Relaxed point defects in Ca8Cd2As2S7 (R-3m)

Each is one defect in a periodic cell, named by the atoms that it adds and removes. Nearby atoms may have rearranged, and its site needn't be the most stable one. Unless it was free, the lattice is the bulk crystal's, which may come from another functional.

One S vacancy (As14Ca56Cd14S48), relaxed in r2SCAN+rVV10:
132
Lattice="-2.0634 10.7218 0 12.3805 -14.2958 0 -4.1268 2.3826 -29.9269" pbc="T T T"
S 6.19 -8.339 -29.923
S 4.127 -4.765 -29.923
S 2.063 -1.191 -29.923
S -4.127 2.383 -29.923
S 0 2.383 -29.923
S -2.063 5.956 -29.923
S -4.127 9.53 -29.923
Ca 6.19 -5.956 -28.32
Ca 4.127 -2.382 -28.32
Ca -2.064 1.192 -28.32
Ca 2.063 1.191 -28.32
Ca -4.127 4.765 -28.32
Ca 0 4.765 -28.32
Ca -2.063 8.339 -28.32
S 2.064 -3.574 -26.713
S 6.19 -3.573 -26.712
S 0 0 -26.713
S 4.127 0 -26.713
S -2.064 3.574 -26.712
S 2.063 3.574 -26.713
S -4.127 7.147 -26.713
Ca 6.191 -8.34 -25.111
Ca 4.127 -4.764 -25.111
Ca 2.063 -1.192 -25.111
Ca 6.19 -1.191 -25.104
Ca -0.001 2.382 -25.111
Ca -2.064 5.957 -25.111
Ca -4.126 9.531 -25.111
S 8.254 -9.538 -23.494
S 6.191 -5.956 -23.506
S 4.133 -2.379 -23.494
S -2.07 1.195 -23.494
S 2.064 1.19 -23.506
S -0.001 4.765 -23.506
S -2.063 8.339 -23.509
Ca 8.256 -7.15 -21.901
Ca 2.064 -3.57 -21.901
Ca 6.19 -3.593 -21.903
Ca -0.003 -0.001 -21.902
Ca 4.111 0.009 -21.903
Ca -2.048 3.583 -21.903
Ca 2.063 3.574 -21.902
S 6.19 -8.334 -20.301
S 4.122 -4.769 -20.302
S 2.06 -1.191 -20.3
S 0.004 2.379 -20.302
S -2.06 5.961 -20.301
S -4.125 9.526 -20.301
Ca 8.254 -9.514 -18.698
Ca 6.188 -5.952 -18.701
Ca 4.113 -2.392 -18.698
Ca -2.049 1.182 -18.698
Ca 2.069 1.191 -18.701
Ca -0.003 4.76 -18.701
Ca -2.063 8.339 -18.699
As 6.191 -3.564 -16.96
As 4.136 -0.006 -16.961
As -2.073 3.569 -16.96
As 8.252 -7.147 -16.943
As 2.063 -3.576 -16.943
As 0.002 0.001 -16.943
As 2.063 3.574 -16.942
Cd 6.188 -8.348 -15.891
Cd 4.135 -4.762 -15.891
Cd 8.248 -4.761 -15.891
Cd 2.07 -1.188 -15.891
Cd 6.19 -1.191 -15.883
Cd -0.007 2.388 -15.891
Cd -2.065 5.949 -15.891
Cd 8.254 -7.147 -14.041
Cd 6.191 -3.576 -14.041
Cd 0.001 0 -14.041
Cd 4.126 0.001 -14.041
Cd -2.061 3.575 -14.041
Cd 2.064 3.574 -14.04
Cd 0 7.148 -14.041
As 4.126 -4.765 -12.983
As 8.255 -4.764 -12.984
As 2.064 -1.192 -12.984
As 6.19 -1.191 -12.984
As 0 2.382 -12.983
As 4.127 2.383 -12.984
As -2.064 5.957 -12.984
Ca 8.253 -9.531 -11.227
Ca 6.19 -5.956 -11.227
Ca 4.127 -2.382 -11.227
Ca 8.253 -2.382 -11.227
Ca 2.063 1.191 -11.226
Ca 0 4.766 -11.226
Ca -2.063 8.34 -11.226
S 10.317 -10.722 -9.626
S 8.254 -7.148 -9.626
S 6.19 -3.574 -9.626
S 0 0 -9.626
S 4.127 0 -9.626
S 2.063 3.574 -9.626
S 0 7.148 -9.626
Ca 4.127 -4.765 -8.022
Ca 8.254 -4.765 -8.022
Ca 2.063 -1.192 -8.022
Ca 6.19 -1.191 -8.022
Ca 0 2.382 -8.022
Ca 4.127 2.383 -8.022
Ca -2.064 5.957 -8.022
S 8.254 -9.531 -6.417
S 6.19 -5.957 -6.417
S 4.127 -2.383 -6.417
S 8.254 -2.383 -6.417
S 2.063 1.191 -6.417
S 0 4.765 -6.417
S -2.064 8.339 -6.416
Ca 10.317 -10.722 -4.813
Ca 8.254 -7.148 -4.813
Ca 6.19 -3.574 -4.813
Ca 0 0 -4.813
Ca 4.127 0 -4.813
Ca 2.063 3.574 -4.813
Ca 0 7.148 -4.813
S 10.317 -8.339 -3.206
S 4.127 -4.765 -3.206
S 8.254 -4.765 -3.206
S 2.063 -1.191 -3.206
S 6.19 -1.191 -3.207
S 0 2.383 -3.206
S 4.127 2.383 -3.206
Ca 8.254 -9.531 -1.603
Ca 6.19 -5.957 -1.603
Ca 10.317 -5.957 -1.603
Ca 4.127 -2.383 -1.603
Ca 8.254 -2.383 -1.603
Ca 2.063 1.191 -1.603
Ca 0 4.765 -1.603
